Relaxed crystal structures

CsMnO2 (I-42d), relaxed in r2SCAN+U:
{"group": "I-42d", "cell": {"a": 6.114, "c": 8.093}, "sites": [["Mn", "4a", 0, 0, 0], ["Cs", "4b", 0, 0, 0.5], ["O", "8d", 0.0735, 0.25, 0.125]]}

Ag2MnO3 (C2/m), relaxed in r2SCAN:
{"group": "C2/m", "cell": {"a": 5.263, "b": 9.112, "c": 6.487, "beta": 105.76}, "sites": [["Ag", "2a", 0, 0, 0], ["Ag", "2d", 0, 0.5, 0.5], ["Ag", "4h", 0, 0.1759, 0.5], ["Mn", "4g", 0, 0.3335, 0], ["O", "4i", 0.4613, 0, 0.1716], ["O", "8j", 0.8564, 0.1994, 0.1692]]}

Ag4Mn3O8 (P4132), relaxed in r2SCAN:
{"group": "P4_132", "cell": {"a": 9.018}, "sites": [["Ag", "4b", 0.875, 0.875, 0.875], ["Ag", "12d", 0.125, 0.1636, 0.4136], ["Mn", "12d", 0.125, 0.912, 0.162], ["O", "8c", 0.1315, 0.1315, 0.1315], ["O", "24e", 0.1491, 0.9186, 0.9553]]}

Ag4Mn3O8 (P41212), relaxed in r2SCAN+U:
{"group": "P4_12_12", "cell": {"a": 8.892, "c": 9.063}, "sites": [["Ag", "4a", 0.2242, 0.2242, 0], ["Ag", "4a", 0.9999, 0.9999, 0], ["Ag", "8b", 0.9606, 0.7609, 0.2438], ["Mn", "4a", 0.6688, 0.6688, 0], ["Mn", "8b", 0.876, 0.4162, 0.0496], ["O", "8b", 0.8878, 0.6361, 0.0135], ["O", "8b", 0.9025, 0.4148, 0.8412], ["O", "8b", 0.7088, 0.6522, 0.7971], ["O", "8b", 0.6698, 0.4601, 0.0374]]}

Ag2MnO3 (P41212), relaxed in r2SCAN+U:
{"group": "P4_12_12", "cell": {"a": 8.744, "c": 8.092}, "sites": [["Ag", "4a", 0.8562, 0.8562, 0], ["Ag", "4a", 0.6411, 0.6411, 0], ["Ag", "8b", 0.8862, 0.5885, 0.2159], ["Mn", "4a", 0.1335, 0.1335, 0], ["Mn", "4a", 0.3692, 0.3692, 0], ["O", "8b", 0.8662, 0.0897, 0.5135], ["O", "8b", 0.4067, 0.6331, 0.4881], ["O", "8b", 0.3525, 0.1551, 0.0057]]}

Mn3Au4O8 (P41212), relaxed in r2SCAN+U:
{"group": "P4_12_12", "cell": {"a": 8.682, "c": 10.077}, "sites": [["Au", "4a", 0.254, 0.254, 0], ["Au", "4a", 0.0296, 0.0296, 0], ["Au", "8b", 0.9409, 0.7571, 0.2841], ["Mn", "4a", 0.6553, 0.6553, 0], ["Mn", "8b", 0.885, 0.4155, 0.0673], ["O", "8b", 0.8748, 0.6359, 0.0136], ["O", "8b", 0.9373, 0.4095, 0.8784], ["O", "8b", 0.6946, 0.6234, 0.8186], ["O", "8b", 0.67, 0.4375, 0.0473]]}

Cs3MnO4 (I-42m), relaxed in r2SCAN+U:
{"group": "I-42m", "cell": {"a": 7.069, "c": 7.651}, "sites": [["Mn", "2a", 0, 0, 0], ["Cs", "2b", 0, 0, 0.5], ["Cs", "4d", 0, 0.5, 0.25], ["O", "8i", 0.1394, 0.1394, 0.1272]]}

Ag4Mn3O8 (R32), relaxed in r2SCAN+U:
{"group": "R32", "cell": {"a": 12.767, "c": 15.416}, "sites": [["Ag", "3b", 0, 0, 0.5], ["Ag", "9d", 0.1326, 0, 0], ["Ag", "9d", 0.4169, 0, 0], ["Ag", "9e", 0.7938, 0, 0.5], ["Ag", "18f", 0.7988, 0.7117, 0.8569], ["Mn", "9d", 0.7071, 0, 0], ["Mn", "9e", 0.5406, 0, 0.5], ["Mn", "18f", 0.0536, 0.9045, 0.6972], ["O", "6c", 0, 0, 0.762], ["O", "18f", 0.0777, 0.6533, 0.9119], ["O", "18f", 0.1414, 0.05, 0.6358], ["O", "18f", 0.0503, 0.8357, 0.9224], ["O", "18f", 0.5788, 0.7278, 0.8938], ["O", "18f", 0.2291, 0.3856, 0.0492]]}

Ag4Mn3O8 (R-3m), relaxed in r2SCAN+U:
{"group": "R-3m", "cell": {"a": 5.823, "c": 18.383}, "sites": [["Ag", "3a", 0, 0, 0], ["Ag", "9e", 0.5, 0, 0], ["Mn", "9d", 0.5, 0, 0.5], ["O", "6c", 0, 0, 0.1134], ["O", "18h", 0.5129, 0.4871, 0.1127]]}

Pb2Mn3O8 (P213), relaxed in r2SCAN:
{"group": "P2_13", "cell": {"a": 8.847}, "sites": [["Pb", "4a", 0.8835, 0.8835, 0.8835], ["Pb", "4a", 0.4682, 0.4682, 0.4682], ["Mn", "12b", 0.1228, 0.9168, 0.1622], ["O", "4a", 0.1322, 0.1322, 0.1322], ["O", "4a", 0.6133, 0.6133, 0.6133], ["O", "12b", 0.1492, 0.9125, 0.9562], ["O", "12b", 0.8312, 0.5969, 0.7954]]}

Pb2MnO4 (P42/mbc), relaxed in r2SCAN+U:
{"group": "P4_2/mbc", "cell": {"a": 8.565, "c": 5.91}, "sites": [["Pb", "8h", 0.1389, 0.1572, 0], ["Mn", "4d", 0, 0.5, 0.25], ["O", "8g", 0.343, 0.843, 0.25], ["O", "8h", 0.094, 0.6134, 0]]}

Pb9Mn3O16 (P-4n2), relaxed in r2SCAN:
{"group": "P-4n2", "cell": {"a": 8.638, "c": 12.129}, "sites": [["Pb", "2c", 0, 0.5, 0.25], ["Pb", "8i", 0.1355, 0.1615, 0.6251], ["Pb", "8i", 0.1457, 0.1549, 0.1167], ["Mn", "2d", 0, 0.5, 0.75], ["Mn", "4h", 0, 0.5, 0.5067], ["O", "4f", 0.1755, 0.3245, 0.25], ["O", "4g", 0.3444, 0.8444, 0.25], ["O", "8i", 0.0922, 0.61, 0.6275], ["O", "8i", 0.0978, 0.6259, 0.1072], ["O", "8i", 0.15, 0.3398, 0.5002]]}

Pb9Mn3O16 (P-4n2), relaxed in r2SCAN+U:
{"group": "P-4n2", "cell": {"a": 8.643, "c": 12.162}, "sites": [["Pb", "2c", 0, 0.5, 0.25], ["Pb", "8i", 0.1354, 0.1617, 0.6251], ["Pb", "8i", 0.1453, 0.1552, 0.117], ["Mn", "2d", 0, 0.5, 0.75], ["Mn", "4h", 0, 0.5, 0.5064], ["O", "4f", 0.1755, 0.3245, 0.25], ["O", "4g", 0.3439, 0.8439, 0.25], ["O", "8i", 0.0924, 0.6103, 0.6272], ["O", "8i", 0.0978, 0.6261, 0.1079], ["O", "8i", 0.1505, 0.3393, 0.5001]]}
